Relaxed surfaces of Hf4GaN2 (Cmcm)

Miller indices refer to the conventional cell with roughly a = 3.4 Å, b = 11.1 Å, c = 11.4 Å. A slab's termination, or an adsorbate's site, needn't be the most stable one. Unless it was free, the lattice is the bulk crystal's, which may come from another functional.

A (130) slab (10 Ga, 40 Hf and 20 N atoms), relaxed in r2SCAN:
70
Lattice="7.4485 0 0 0 11.3671 0 0 0 26.484" pbc="T T F"
Ga 7.29 8.525 7.198
Hf 2.467 8.525 7.745
Hf 5.169 6.934 7.927
Hf 5.169 10.116 7.927
N 3 6.418 8.114
N 3 10.633 8.114
N 5.921 0.707 8.478
N 5.921 4.977 8.478
Hf 0.683 5.737 8.474
Hf 0.683 11.314 8.474
Ga 1.583 2.842 8.576
Hf 3.781 1.21 8.842
Hf 3.781 4.474 8.842
Hf 6.378 2.842 8.925
Hf 0.254 8.525 10.029
Ga 5.039 8.525 10.069
Hf 2.883 6.897 10.314
Hf 2.883 10.154 10.314
N 0.69 6.378 10.549
N 0.69 10.672 10.549
Hf 5.938 0.011 10.799
Hf 5.938 5.672 10.799
N 3.729 0.714 11.014
N 3.729 4.969 11.014
Hf 1.556 1.27 11.231
Hf 1.556 4.413 11.231
Hf 4.218 2.842 11.39
Ga 6.837 2.842 11.564
Ga 2.835 8.525 12.495
Hf 5.49 8.525 12.644
Hf 0.654 6.888 12.696
Hf 0.654 10.162 12.696
N 5.927 6.387 13.032
N 5.927 10.663 13.032
Hf 3.707 0 13.242
Hf 3.707 5.684 13.242
N 1.486 0.704 13.452
N 1.486 4.98 13.452
Hf 6.759 1.205 13.788
Hf 1.923 2.842 13.84
Hf 6.759 4.479 13.788
Ga 4.578 2.842 13.989
Ga 0.576 8.525 14.92
Hf 3.195 8.525 15.095
Hf 5.857 6.954 15.253
Hf 5.857 10.097 15.253
N 3.684 6.398 15.47
N 3.684 10.653 15.47
Hf 1.475 5.695 15.686
Hf 1.475 11.356 15.686
N 6.723 0.695 15.935
N 6.723 4.989 15.935
Hf 4.53 1.213 16.171
Hf 4.53 4.47 16.171
Ga 2.375 2.842 16.415
Hf 7.159 2.842 16.455
Hf 3.632 6.893 17.642
Hf 1.035 8.525 17.559
Hf 3.632 10.157 17.642
Ga 5.83 8.525 17.908
Hf 6.73 0.053 18.01
Hf 6.73 5.63 18.01
N 1.492 6.391 18.006
N 1.492 10.66 18.006
N 4.413 0.734 18.37
N 4.413 4.949 18.37
Hf 2.244 1.251 18.557
Hf 2.244 4.433 18.557
Hf 4.946 2.842 18.739
Ga 0.123 2.842 19.286

A (001) slab (2 Ga, 8 Hf and 4 N atoms), relaxed in r2SCAN with the first 5 atoms held:
14
Lattice="3.3337 0 0 1.6669 5.5204 0 0 0 24.7401" pbc="T T F"
Hf 0 0 10.342
N 1.667 1.47 11.043
Hf 3.334 2.899 11.557
Hf 1.667 0.875 13.184
Ga 1.667 4.328 13.184
Ga 3.334 1.361 7.231
Hf 3.334 4.709 7.676
Hf 1.667 2.558 9.083
N 3.334 4.021 9.684
Hf 3.334 2.871 14.802
N 1.667 1.494 15.379
Hf 1.667 5.477 15.963
N 3.334 4.082 16.773
Hf 1.667 2.68 17.197

A (023) slab (16 Ga, 64 Hf and 32 N atoms), relaxed in r2SCAN:
112
Lattice="6.6675 0 0 1.6669 20.0869 0 0 0 27.4958" pbc="T T F"
Hf 3.334 2.051 7.885
Hf 6.667 2.138 7.917
Hf 1.666 16.964 7.886
Hf 3.245 19.682 7.914
Hf 6.754 19.681 7.912
Hf 3.334 6.209 8.455
Hf 6.667 6.193 8.459
N 1.665 7.553 8.736
N 5.002 7.552 8.734
Ga 1.693 4.006 8.829
Ga 4.974 4.007 8.829
Ga 1.672 14.219 8.954
N 3.282 17.702 8.964
N 6.719 17.699 8.963
Ga 4.996 14.162 9.051
N 3.332 0.433 9.193
N 6.668 0.502 9.246
N 1.664 10.607 9.332
N 5.002 10.605 9.332
Hf 3.334 9.056 9.366
Hf 6.666 9.051 9.365
Hf 3.335 12.079 9.61
Hf 6.666 12.078 9.608
Hf 5.001 18.516 10.052
Hf 1.664 18.669 10.249
Hf 3.359 15.917 10.335
Hf 6.642 15.912 10.334
Hf 1.679 1.325 10.609
Hf 4.99 1.325 10.608
Hf 1.667 6.752 10.95
Hf 5 6.754 10.949
Hf 3.334 4.149 11.024
Hf 6.667 4.148 11.008
Hf 1.674 10.574 11.593
Hf 4.994 10.571 11.594
N 3.333 12.044 11.866
N 6.668 12.039 11.852
N 3.334 2.142 12.024
N 6.667 2.144 12.019
Ga 3.333 8.453 12.148
Ga 6.668 8.462 12.149
Hf 5 13.631 12.189
Hf 1.667 13.657 12.163
N 1.666 5.056 12.312
N 5.001 5.057 12.312
Ga 3.39 18.814 12.316
Ga 6.611 18.814 12.322
N 6.672 15.236 12.447
N 3.33 15.228 12.452
Hf 1.67 16.721 12.803
Hf 4.997 16.689 12.812
Hf 1.66 3.055 13.21
Hf 5.007 3.053 13.211
Hf 6.67 0.438 13.436
Hf 3.331 0.478 13.482
Hf 6.667 5.886 13.746
Hf 3.334 5.887 13.75
Hf 6.67 11.295 14.014
Hf 3.331 11.335 14.059
Hf 1.673 8.719 14.286
Hf 4.994 8.72 14.285
Hf 3.331 15.139 14.692
Hf 6.671 15.171 14.684
N 1.671 16.632 15.043
N 4.996 16.624 15.049
N 1.668 6.717 15.184
N 5 6.717 15.184
Ga 1.611 13.046 15.18
Ga 5.057 13.046 15.174
Ga 3.333 3.311 15.347
Ga 6.668 3.32 15.348
Hf 3.334 18.203 15.333
Hf 6.668 18.229 15.307
N 3.334 9.629 15.477
N 6.667 9.632 15.472
N 1.667 19.816 15.63
N 5 19.821 15.644
Hf 1.66 1.199 15.903
Hf 5.008 1.202 15.902
Hf 1.667 5.021 16.546
Hf 5.001 5.019 16.547
Hf 3.334 7.626 16.488
Hf 6.667 7.624 16.472
Hf 1.655 10.448 16.887
Hf 5.012 10.448 16.887
Hf 3.337 13.191 17.247
Hf 1.642 15.943 17.161
Hf 5.026 15.948 17.162
Hf 6.667 13.344 17.443
Hf 1.666 19.781 17.886
Hf 5.002 19.782 17.888
Hf 3.335 2.723 18.131
Hf 6.667 2.717 18.13
N 1.669 1.167 18.164
N 4.999 1.168 18.163
N 3.333 11.271 18.25
N 6.669 11.341 18.303
Ga 6.672 17.698 18.445
N 1.719 14.158 18.531
N 4.949 14.161 18.533
Ga 3.329 17.641 18.542
Ga 1.64 7.767 18.667
Ga 5.027 7.766 18.667
N 1.669 4.221 18.76
N 4.999 4.221 18.762
Hf 3.334 5.58 19.037
Hf 6.668 5.564 19.041
Hf 3.334 9.635 19.579
Hf 6.667 9.722 19.61
Hf 1.755 12.178 19.582
Hf 4.914 12.179 19.584
Hf 3.334 14.896 19.61

A (131) slab (10 Ga, 40 Hf and 20 N atoms), relaxed in r2SCAN with the first 21 atoms held:
70
Lattice="7.4485 0 0 2.2381 11.6325 0 0 0 26.6805" pbc="T T F"
N 5.181 9.426 11.546
Hf 2.972 10.058 11.937
N 8.212 10.69 12.329
Hf 6.034 11.134 12.708
Hf 5.121 5.278 12.89
Ga 7.299 6.926 12.966
Hf 8.183 3.979 13.145
N 2.943 4.717 13.051
Hf 2.502 6.894 13.115
Hf 6.415 1.065 13.174
N 5.974 3.242 13.238
Ga 1.618 1.033 13.323
Hf 3.796 2.681 13.399
Hf 5.121 8.458 13.581
N 2.943 8.901 13.96
Hf 8.183 9.533 14.352
N 5.974 10.165 14.743
Hf 3.796 10.609 15.122
Hf 2.883 4.753 15.305
Ga 5.061 6.402 15.38
N 8.153 4.192 15.465
N 2.798 0.327 7.85
Hf 0.837 0.583 7.947
Ga 4.287 7.983 7.853
Ga 6.111 2.287 8.092
Hf 2.176 6.317 8.177
N 2.945 4.32 8.343
N 7.476 5.757 8.297
Hf 3.489 2.165 8.384
Hf 6.93 7.875 8.371
Hf 5.198 5.034 8.515
Hf 0.836 3.72 8.629
Hf 2.125 9.436 8.781
N 7.431 9.846 9.185
Hf 5.246 10.59 9.463
N 2.981 11.222 9.87
Hf 6.011 0.044 10.203
Hf 7.376 5.792 10.545
Ga 2.081 7.468 10.592
Hf 4.745 7.45 10.622
N 5.184 5.236 10.671
Hf 1.206 1.592 10.805
N 0.774 3.758 10.838
Hf 2.98 4.501 10.769
Ga 3.866 1.561 10.917
Hf 6.032 3.175 10.939
Hf 7.358 8.974 11.219
Hf 5.952 3.443 15.528
Hf 7.694 6.36 15.513
N 3.746 2.71 15.628
Hf 4.163 0.513 15.668
Ga 6.826 0.474 15.737
Hf 1.53 2.162 15.773
Hf 2.857 7.88 16.035
N 8.162 8.375 16.407
Hf 5.97 9.003 16.695
N 3.795 9.65 17.139
Hf 9.037 10.091 17.561
Hf 8.12 4.267 17.684
Hf 3.729 2.898 17.779
Hf 2.009 0.076 17.946
N 5.982 3.616 17.936
Hf 5.467 5.744 17.873
Hf 6.767 1.652 18.148
N 1.455 2.202 18.051
Ga 2.824 5.81 18.283
Hf 7.967 7.433 18.406
Ga 6.866 11.573 18.445
N 5.895 7.727 18.608
Hf 3.959 8.433 18.872
